Relaxed surfaces of MgIn2S4 (Fd-3m)

Miller indices refer to the conventional cell with roughly a = 10.7 Å. A slab's termination, or an adsorbate's site, needn't be the most stable one. Unless it was free, the lattice is the bulk crystal's, which may come from another functional.

A (100) slab (16 In, 8 Mg and 32 S atoms), relaxed in r2SCAN with the first 26 atoms held:
56
Lattice="7.6381 0 0 0 15.2763 0 0 0 25.142" pbc="T T F"
S 3.819 0.108 11.145
S 3.819 3.711 11.145
S 3.819 7.746 11.145
S 3.819 11.349 11.145
In 1.91 1.91 11.221
In 5.729 1.91 11.221
In 1.91 9.548 11.221
In 5.729 9.548 11.221
S 0 0.108 11.297
S 0 3.711 11.297
S 0 7.746 11.297
S 0 11.349 11.297
Mg 3.819 5.729 12.571
Mg 3.819 13.367 12.571
S 1.802 1.91 13.845
S 5.836 1.91 13.845
S 1.802 9.548 13.845
S 5.836 9.548 13.845
In 0 0 13.921
In 0 3.819 13.921
In 0 7.638 13.921
In 0 11.457 13.921
S 1.802 5.729 13.997
S 5.836 5.729 13.997
S 1.802 13.367 13.997
S 5.836 13.367 13.997
S 6.175 14 8.086
Mg 7.432 0.792 8.225
S 2.113 5.721 8.188
S 5.697 5.934 8.231
S 2.304 13.282 8.159
S 1.989 1.7 8.548
S 5.41 2.086 8.498
S 5.499 9.688 8.483
In 3.813 7.67 8.622
S 1.865 9.4 8.585
In 3.56 11.21 8.625
In 3.93 15.16 8.648
In 3.984 4.211 8.699
Mg 0.075 5.782 9.691
Mg 0.193 13.248 9.73
Mg 3.908 2.086 15.413
Mg 3.786 9.609 15.436
In 1.956 5.757 16.508
In 5.519 5.972 16.486
In 5.856 12.987 16.487
In 1.951 13.477 16.503
S 0.155 3.826 16.591
S 7.584 7.376 16.631
S 0.212 11.547 16.604
S 7.309 15.064 16.631
S 3.899 4.093 16.934
S 3.684 7.634 16.904
Mg 1.115 1.686 16.986
S 3.816 11.775 16.985
S 3.151 0.378 17.067

A (310) slab (24 In, 12 Mg and 48 S atoms), relaxed in r2SCAN with the first 32 atoms held:
84
Lattice="10.802 0 0 0 17.0794 0 0 0 23.8782" pbc="T T F"
S 2.777 6.735 9.876
S 2.624 15.275 9.876
S 10.726 0.806 10.586
S 5.477 9.345 10.586
In 8.101 0.854 10.682
Mg 9.452 5.124 10.682
In 8.101 9.394 10.682
Mg 6.751 13.664 10.682
S 5.477 0.902 10.779
S 10.726 9.442 10.779
In 5.401 3.416 11.536
S 2.777 3.512 11.488
In 0 11.956 11.536
S 2.624 12.052 11.488
S 8.025 3.32 11.584
S 8.178 11.859 11.584
S 5.325 5.93 12.294
S 0.076 14.469 12.294
Mg 1.35 1.708 12.39
In 2.7 5.978 12.39
Mg 4.051 10.248 12.39
In 2.7 14.517 12.39
S 0.076 6.026 12.487
S 5.325 14.566 12.487
In 5.401 0 13.244
S 8.025 0.096 13.196
In 0 8.54 13.244
S 8.178 8.636 13.196
S 2.624 8.443 13.292
S 2.777 16.983 13.292
S 5.477 2.514 14.002
S 10.726 11.053 14.002
S 10.593 8.466 7
S 5.61 17.006 7
S 5.731 7.985 7.24
S 10.471 16.524 7.24
In 8.216 8.17 7.562
In 7.987 16.709 7.562
S 2.731 1.836 7.91
S 2.67 10.375 7.91
Mg 5.808 2.18 7.984
Mg 10.395 10.72 7.984
In 0.176 1.761 8.283
S 8.213 2.015 8.297
In 5.225 10.301 8.283
S 7.99 10.554 8.297
S 0.147 4.264 8.648
S 5.254 12.804 8.648
S 5.156 4.345 8.903
Mg 1.403 8.482 8.931
S 0.245 12.885 8.903
Mg 3.998 17.022 8.931
In 2.601 4.14 9.077
In 2.8 12.679 9.077
In 5.393 6.865 9.767
S 8.032 6.908 9.755
In 0.008 15.405 9.767
S 8.171 15.448 9.755
S 10.782 2.653 14.125
S 5.421 11.192 14.125
Mg 6.813 6.758 14.198
Mg 9.39 15.297 14.198
In 8.122 2.565 14.419
In 8.08 11.104 14.419
S 2.494 5.104 14.941
In 10.683 5.251 14.867
S 2.907 13.644 14.941
In 5.52 13.791 14.867
S 8.236 5.015 15.16
S 7.967 13.555 15.16
Mg 3.476 2.938 15.378
Mg 1.925 11.478 15.378
In 2.709 7.723 15.737
In 2.692 16.263 15.737
S 0.191 7.632 15.765
S 5.21 16.172 15.765
S 5.173 7.311 15.982
S 0.228 15.851 15.982
In 10.745 1.221 16.264
In 5.457 9.76 16.264
S 8.441 1.663 16.726
S 7.762 10.202 16.726
S 2.372 1.464 16.929
S 3.029 10.004 16.929

A (100) slab (16 In, 8 Mg and 32 S atoms), relaxed in r2SCAN:
56
Lattice="7.6381 0 0 0 15.2763 0 0 0 25.2943" pbc="T T F"
S 0 4.007 7.063
S 0 7.45 7.063
S 3.819 3.981 7.359
S 3.819 7.476 7.359
In 1.877 5.729 7.52
In 5.761 5.729 7.52
Mg 0 2.549 8.925
Mg 0 8.908 8.925
S 2.049 13.367 9.609
S 5.589 13.367 9.609
In 3.819 3.779 9.881
In 3.819 7.678 9.881
S 2.059 1.817 10.005
S 5.579 1.817 10.005
S 2.059 9.641 10.005
S 5.579 9.641 10.005
S 1.999 5.729 10.099
S 5.639 5.729 10.099
In 3.819 11.658 10.171
In 3.819 15.076 10.171
Mg 0 13.367 11.028
Mg 0 5.729 11.491
S 0 0.049 12.599
In 1.91 1.876 12.647
In 5.729 1.876 12.647
S 3.819 3.627 12.558
S 3.819 7.83 12.558
In 1.91 9.582 12.647
In 5.729 9.582 12.647
S 0 11.408 12.599
S 3.819 0.049 12.695
S 0 3.627 12.737
S 0 7.83 12.737
S 3.819 11.408 12.695
Mg 3.819 5.729 13.803
Mg 3.819 13.367 14.267
In 0 11.658 15.123
In 0 15.076 15.123
S 1.82 5.729 15.195
S 5.818 5.729 15.195
S 1.76 1.817 15.289
S 5.878 1.817 15.289
S 1.76 9.641 15.289
S 5.878 9.641 15.289
In 0 3.779 15.414
In 0 7.678 15.414
S 1.77 13.367 15.685
S 5.868 13.367 15.685
Mg 3.819 2.549 16.369
Mg 3.819 8.908 16.369
In 1.942 5.729 17.774
In 5.696 5.729 17.774
S 0 3.981 17.935
S 0 7.476 17.935
S 3.819 4.007 18.231
S 3.819 7.45 18.231
